Relaxed structures: amorphous C93H7 at 2.408 g/cm³

A learned potential made each cell by melting and quenching, and DFT then relaxed it at 0 K.

A cell of the glass, at a fixed density (C99H8), relaxed in r2SCAN+rVV10:
107
Lattice="9.381 0 0 0 9.381 0 0 0 9.381" pbc="T T T"
C 7.357 3.501 0.138
C 7.948 0.073 0.311
C 9.364 5.09 0.255
C 5.008 8.656 0.352
C 9.225 8.888 0.512
C 4.795 7.272 0.636
C 5.502 1.642 0.65
C 4.023 1.794 0.85
C 6.132 3.041 0.975
C 8.516 4.186 1.019
C 2.476 7.787 1.017
C 1.258 2.37 1.115
C 5.336 4.228 1.101
C 9.167 2.672 1.202
C 5.647 0.237 1.298
C 3.592 6.909 1.295
C 7.047 9.183 1.313
C 0.162 8.249 1.745
H 7.369 6.475 1.875
C 3.321 1.303 2.005
C 1.421 7.63 1.956
C 1.939 1.643 2.098
C 4.409 4.582 2.125
C 3.548 5.762 2.158
C 7.943 4.528 2.334
C 7.302 8.535 2.518
C 8.583 2.306 2.596
C 7.363 5.711 2.637
C 5.118 9.247 2.714
C 8.643 8.281 2.837
C 3.946 0.509 3.101
H 5.026 2.842 3.134
C 7.767 3.348 3.111
C 1.228 1.224 3.227
C 4.421 3.728 3.233
C 1.6 6.87 3.169
C 2.737 5.971 3.288
C 6.058 8.266 3.263
C 9.261 1.498 3.501
C 6.736 5.926 3.895
H 0.178 4.412 4.063
C 5.962 7.118 4.134
C 9.033 7.968 4.19
H 5.343 1.582 4.272
C 0.665 6.967 4.256
C 3.285 0.535 4.431
C 1.917 0.803 4.361
C 7.138 3.483 4.362
C 3.971 4.146 4.481
C 3.329 5.4 4.491
H 6.623 0.461 4.603
C 6.788 4.789 4.773
C 9.003 1.066 4.967
C 0.613 4.657 5.023
C 5.996 1.233 5.054
C 8.536 8.912 5.188
C 0.846 5.956 5.323
C 1.033 0.854 5.437
C 5.12 7.014 5.37
C 6.815 2.423 5.472
C 3.794 6.383 5.456
C 3.786 0.465 5.806
C 4.294 3.531 5.794
C 0.801 3.661 6.04
H 2.613 8.078 5.991
C 5.107 0.697 6.129
C 8.237 1.912 6.076
C 6.489 4.608 6.187
C 5.788 3.278 6.319
C 2.795 7.08 6.325
C 5.682 7.519 6.523
C 7.867 8.947 6.464
C 9.147 2.94 6.634
C 1.466 6.391 6.603
C 1.442 0.522 6.721
C 3.39 3.426 6.822
C 6.6 8.591 6.837
C 2.83 0.295 6.952
C 1.892 3.809 7.068
H 0.832 7.153 7.074
C 8.36 0.745 7.271
C 7.069 4.978 7.323
C 5.636 0.297 7.504
H 7.746 5.812 7.471
C 3.632 6.726 7.477
C 0.466 0.358 7.7
C 1.785 5.31 7.674
C 5.669 2.938 7.827
C 4.945 7.301 7.774
C 9.362 2.859 8.049
C 3.19 5.586 8.123
C 1.305 3.1 8.229
C 4.11 3.214 8.151
C 3.204 9.112 8.195
C 4.696 8.784 8.305
C 6.112 1.49 8.43
C 6.515 4.175 8.446
C 7.661 1.14 8.61
C 4.119 4.668 8.582
C 0.824 5.35 8.791
C 0.861 9.102 8.91
C 5.435 6.529 9.046
C 8.381 2.418 9.112
C 5.444 5.035 9.176
C 2.24 8.684 9.173
C 3.374 2.501 9.258
C 1.991 2.716 9.369

A cell of the glass, at a fixed density (C98H8), relaxed in r2SCAN+rVV10:
106
Lattice="9.3495 0 0 0 9.3495 0 0 0 9.3495" pbc="T T T"
C 2.787 1.49 0.131
C 6.45 7.557 0.223
C 4.644 9.117 0.206
C 7.798 1.097 0.34
C 4.453 4.749 0.333
C 9.26 8.477 0.278
C 0.185 7.089 0.482
C 6.488 1.455 0.593
C 3.025 5.221 0.735
C 7.658 5.602 0.706
C 8.159 9.125 0.74
C 3.414 3.719 0.809
C 8.881 6.036 1.184
C 5.35 5.176 1.419
C 7.112 8.237 1.424
C 2.632 1.728 1.679
C 6.742 5.174 1.683
C 4.807 9.297 1.693
C 5.879 1.076 1.879
C 3.225 2.92 2.017
C 3.224 5.918 2.029
H 7.615 7.506 2.046
C 6.196 9.009 2.288
C 4.515 5.649 2.438
C 0.021 5.836 2.433
C 1.655 0.985 2.485
C 0.39 1.59 2.645
C 8.602 2.041 2.849
C 0.976 6.864 2.843
C 1.793 8.976 2.833
C 6.081 2.205 2.867
C 4.287 8.571 2.923
C 7.168 5.076 3.036
C 2.434 6.697 3.021
C 2.935 8.141 2.996
C 0.634 8.154 3.008
H 8.985 8.557 3.05
C 7.36 2.515 3.351
C 3.639 2.962 3.438
C 8.537 5.31 3.445
C 5.521 8.454 3.553
C 4.902 2.403 3.739
C 4.887 5.543 3.802
C 6.142 4.924 4.007
C 2.62 2.807 4.423
C 2.487 5.994 4.495
C 1.339 5.026 4.62
C 1.465 3.627 4.664
C 9.187 5.448 4.682
C 4.958 1.462 4.778
C 3.914 5.576 4.799
C 7.333 2.971 4.876
H 7.591 7.074 4.862
C 6.046 8.626 5.009
C 6.142 0.782 5.108
C 6.314 4.039 5.072
H 2.222 6.846 5.12
C 2.65 1.605 5.167
C 0.375 2.911 5.196
C 3.806 0.897 5.278
C 7.252 1.519 5.336
C 0.314 1.543 5.445
C 7.304 7.898 5.517
C 8.458 0.841 5.586
C 1.514 0.918 5.602
C 8.541 3.51 5.716
C 8.509 8.789 5.73
C 8.628 4.969 5.942
C 4.421 5.191 6.036
C 0.354 8.22 6.098
C 1.529 8.973 6.107
C 3.87 9.074 6.062
C 5.611 4.418 6.195
C 5.151 8.546 6.219
H 0.407 7.171 6.354
C 2.764 8.45 6.538
H 8.304 3.009 6.645
C 6.952 7.448 6.906
H 4.52 2.169 7.229
C 8.411 5.427 7.226
C 3.866 5.316 7.316
C 5.775 8.09 7.373
C 5.794 4.135 7.577
C 2.626 7.453 7.576
C 7.623 6.531 7.69
C 2.808 6.079 7.755
C 4.825 1.675 8.141
H 3.241 3.118 8.095
C 6.67 3.24 8.259
C 8.872 4.467 8.272
C 4.713 4.687 8.252
C 8.044 3.308 8.536
C 0.906 4.468 8.677
C 1.908 7.908 8.675
C 5.932 2.145 8.812
C 5.538 8.259 8.812
C 4.005 0.817 8.946
C 1.353 3.221 8.93
C 0.605 2.05 8.996
C 8.584 2.081 9.013
C 2.003 5.567 8.96
C 7.172 6.481 9.023
C 1.107 9.019 9.003
C 1.47 0.962 9.053
C 2.775 2.933 9.058
C 1.389 6.812 9.334

A cell of the glass, at a fixed density (C99H8), relaxed in r2SCAN+rVV10:
107
Lattice="9.381 0 0 0 9.381 0 0 0 9.381" pbc="T T T"
C 7.779 8.523 0.066
C 3.372 6.455 0.234
H 5.824 0.894 0.301
H 8.684 5.297 0.32
C 6.531 5.604 0.255
C 6.697 4.123 0.436
C 3.254 5.017 0.494
C 7.988 6.109 0.515
C 4.52 7.152 0.458
C 8.156 2.263 0.77
C 5.607 0.025 0.893
C 1.189 1.538 1.02
H 0.352 8.228 0.959
C 6.808 8.531 1.03
C 7.561 3.427 1.271
C 5.564 6.435 1.258
C 4.163 4.352 1.352
H 3.077 0.631 1.468
C 9.301 1.731 1.489
C 3.961 2.937 1.655
C 6.633 7.361 1.95
C 2.295 1.144 2.029
H 1.667 5.643 2.023
C 7.864 6.41 2.003
C 0.489 7.871 1.956
C 4.933 5.366 2.074
C 5.279 0.643 2.263
C 4.954 2.037 2.434
C 2.776 2.518 2.407
C 7.939 3.845 2.572
C 8.998 7.119 2.636
C 1.612 8.215 2.716
C 9.102 1.712 2.912
C 7.857 5.165 2.934
C 2.047 5.806 3.021
C 1.817 0.227 3.17
C 6.557 8.081 3.246
C 4.877 5.234 3.43
C 2.162 7.198 3.427
C 5.832 9.325 3.37
C 8.477 2.87 3.472
C 2.436 3.243 3.588
C 0.553 0.921 3.678
C 5.27 2.63 3.712
C 2.384 4.728 3.803
C 5.115 3.96 4.032
H 3.769 0.278 4.2
C 8.339 5.483 4.204
C 8.744 6.922 4.158
C 7.441 7.735 4.257
C 2.744 0.049 4.429
C 5.851 0.525 4.67
C 8.671 3.189 4.849
C 4.645 5.814 4.788
C 2.585 7.703 4.756
C 5.546 1.865 4.872
C 2.418 2.67 4.941
C 0.668 1.234 5.003
C 8.641 4.586 5.23
C 2.572 5.045 5.198
C 5.186 4.545 5.303
C 2.119 1.123 5.415
C 3.409 6.42 5.419
C 0.171 7.236 5.437
C 9.309 2.215 5.64
C 6.999 7.998 5.554
C 1.41 7.756 5.666
C 6.173 9.097 5.76
C 2.349 3.75 5.863
C 5.652 2.412 6.196
C 5.544 3.855 6.426
C 9.11 5.172 6.49
H 3.606 6.57 6.483
C 8.734 6.637 6.627
C 7.304 7.111 6.563
C 2.105 0.693 6.895
C 0.371 2.474 7.014
C 1.716 8.54 6.954
C 5.968 0.088 7.093
C 1.527 3.491 7.094
C 5.924 1.518 7.266
C 0.678 4.667 7.35
H 8.925 2.873 7.605
C 6.291 7.059 7.581
C 0.936 1.325 7.75
C 5.84 4.465 7.684
C 0.473 8.489 7.684
C 3.3 0.885 7.871
C 9.327 7.203 8.016
C 2.675 8.122 8.022
C 5.746 8.318 7.959
C 9.355 0.282 8.063
C 6.071 5.744 8.205
C 6.521 2.173 8.392
C 2.262 3.153 8.437
C 3.653 9.032 8.393
C 1.187 5.166 8.568
C 1.089 6.514 8.646
C 3.148 2.039 8.748
C 6.265 3.51 8.663
C 8.181 0.328 8.774
C 2.339 7.084 8.848
C 1.629 1.875 9.038
C 7.594 1.613 9.089
C 2.248 4.424 9.117
C 8.359 7.283 9.119
C 4.796 8.501 9.217

A cell of the glass, at a fixed density (C100H8), relaxed in r2SCAN+rVV10:
108
Lattice="9.4122 0 0 0 9.4122 0 0 0 9.4122" pbc="T T T"
C 8.96 0.182 0.062
C 2.253 6.681 0.074
C 1.904 9.113 0.229
H 2.533 2.574 0.327
C 1.79 5.377 0.413
C 1.71 7.766 0.708
C 2.328 0.617 1.148
C 6.196 0.97 1.1
C 5.589 7.429 1.056
C 2.043 2.131 1.173
C 0.516 2.646 1.158
H 6.01 1.995 1.408
C 4.089 4.373 1.381
C 9.206 0.346 1.512
C 1.057 5.156 1.61
C 5.145 5.231 1.826
C 0.84 7.57 1.782
C 4.69 6.624 1.883
C 9.348 1.582 2.006
C 6.459 8.082 2.031
C 6.579 0.084 2.086
C 0.519 3.846 2.152
C 3.109 0.27 2.326
C 6.35 4.843 2.31
C 0.154 8.688 2.338
C 0.734 6.314 2.386
C 2.579 2.658 2.525
C 7.109 3.61 2.509
C 3.338 4.001 2.48
C 3.842 7.179 2.82
C 8.561 3.995 2.909
C 7.149 5.865 2.935
H 6.93 0.504 3.018
C 3.323 1.485 3.027
C 3.832 8.655 3
C 6.792 7.246 3.098
C 1.31 2.988 3.301
C 0.233 1.866 3.417
C 8.344 5.382 3.389
C 3.246 4.872 3.619
C 9.385 6.342 3.621
C 7.059 2.766 3.67
C 3.262 6.305 3.816
C 0.19 8.787 3.755
C 8.522 2.831 3.94
C 4.238 1.316 4.004
C 4.684 9.319 4.02
C 0.602 0.649 4.237
C 9.154 7.519 4.324
C 6.578 7.565 4.539
C 4.795 2.422 4.672
C 6.225 2.395 4.678
C 1.56 3.443 4.736
C 5.839 8.883 4.706
H 4.93 6.103 4.795
C 2.904 4.201 4.901
H 8.718 3.077 4.979
H 0.811 4.193 5.009
C 2.788 6.655 5.148
C 5.859 6.431 5.184
C 1.513 0.899 5.299
C 4.206 3.501 5.25
C 7.972 7.573 5.335
C 6.71 0.229 5.55
C 1.593 2.277 5.719
C 6.748 1.618 5.766
C 2.174 7.805 5.813
C 2.353 9.312 5.92
C 2.793 5.344 5.97
C 7.825 8.898 5.993
C 6.599 5.749 6.106
C 4.873 4.202 6.302
C 7.86 6.355 6.262
C 6.307 4.413 6.585
C 1.118 7.548 6.681
C 7.464 2.17 6.835
C 1.621 5.174 6.806
C 3.979 5.05 6.903
C 0.719 6.177 6.942
C 8.672 9.398 6.936
C 3.131 0.344 6.974
C 2.088 2.618 6.991
C 8.79 5.699 7.007
C 7.349 3.632 7.083
C 0.456 8.69 7.439
C 8.333 1.274 7.463
C 3.016 1.692 7.484
C 8.571 4.325 7.47
C 1.615 3.942 7.696
C 4.159 9.068 7.781
C 0.179 3.7 8.182
C 4.186 1.925 8.283
C 3.728 5.35 8.309
C 4.925 0.722 8.352
C 4.33 7.789 8.354
C 3.406 6.71 8.654
C 0.814 9.179 8.682
C 8.785 1.494 8.788
C 4.669 3.044 8.887
C 2.504 4.471 8.851
C 6.679 8.656 8.944
C 5.596 7.697 9.128
C 6.002 0.494 9.203
C 9.35 2.658 9.186
H 5.702 3.059 9.219
H 8.385 7.471 9.237
C 7.967 8.474 9.207
C 3.863 4.131 9.347

A cell of the glass, at a fixed density (C96H6), relaxed in r2SCAN+rVV10:
102
Lattice="9.2805 0 0 0 9.2805 0 0 0 9.2805" pbc="T T T"
C 2.28 1.999 0.003
C 0.605 8.214 0.038
C 3.75 3.884 0.115
C 0.298 5.885 0.077
C 1.59 5.252 0.338
H 3.029 8.177 0.337
C 0.512 0.364 0.446
C 3.697 2.325 0.371
C 6.959 3.471 0.625
C 8.355 3.004 0.7
C 1.93 0.814 0.842
C 0.7 7.056 0.972
C 6.649 8.073 1.149
C 2.893 8.954 1.071
C 6.016 0.077 1.224
C 2.081 6.214 1.162
H 9.112 0.392 1.3
C 3.909 4.591 1.465
C 3.424 6.004 1.65
C 8.902 2.507 1.896
C 6.407 3.756 1.87
H 0.156 7.196 1.889
C 3.53 2.245 1.99
C 2.112 1.634 2.156
C 5.162 4.397 2.212
C 7.188 7.535 2.301
C 3.442 8.962 2.325
C 6.174 0.825 2.373
C 4.333 6.664 2.44
H 5.673 1.77 2.497
C 0.849 2.171 2.5
C 6.954 6.143 2.612
C 3.822 3.556 2.689
C 3.293 1.02 2.942
C 5.454 5.758 2.912
C 4.157 7.95 3.032
C 7.293 3.81 3.136
C 7.875 5.217 3.055
C 8.222 2.645 3.177
C 7.118 0.444 3.345
C 7.709 8.466 3.251
C 9.157 5.56 3.505
C 0.343 2.322 3.834
C 0.931 4.701 3.927
C 0.309 6.877 3.86
C 8.921 8.112 3.946
C 7.687 1.531 4.214
C 3.579 3.602 4.202
C 2.042 5.414 4.348
C 3.758 1.168 4.369
C 5.571 5.858 4.412
C 1.623 6.755 4.406
C 4.604 8.138 4.36
C 6.619 3.666 4.463
C 0.733 3.457 4.591
C 0.254 9.08 4.729
C 9.108 1.191 4.804
C 3.827 2.419 4.992
C 3.123 4.702 4.967
C 4.334 0.079 5.06
C 6.936 2.501 5.104
C 6.19 4.821 5.148
C 5.263 7.056 5.053
C 2.022 7.568 5.424
H 1.587 1.505 5.748
C 1.202 8.623 5.69
C 0.594 3.238 5.923
C 0.565 1.754 6.095
H 2.789 7.265 6.125
C 4.162 2.506 6.433
C 3.364 4.697 6.428
C 5.66 7.195 6.405
C 4.641 0.167 6.476
C 6.964 2.493 6.504
C 6.561 4.965 6.485
C 0.261 4.313 6.77
C 4.314 3.764 7.006
C 1.029 5.416 7.013
C 6.444 6.218 7.086
C 5.266 8.347 7.108
C 0.901 8.92 7.053
C 4.384 1.332 7.249
C 0.54 0.917 7.304
C 7.22 1.419 7.264
C 7.052 3.791 7.315
C 2.39 4.999 7.333
C 8.493 4.137 7.793
C 0.359 6.394 7.867
C 0.631 7.853 8.014
C 7.766 0.944 8.275
C 4.874 3.935 8.39
C 7.068 6.432 8.38
C 5.623 8.433 8.44
C 8.391 5.627 8.485
C 9.171 1.242 8.562
C 6.215 3.724 8.621
C 4.538 1.349 8.722
C 9.218 2.921 8.791
C 2.34 4.301 8.77
C 1.494 3.016 8.866
C 6.493 7.491 9.111
C 5.289 0.284 9.254
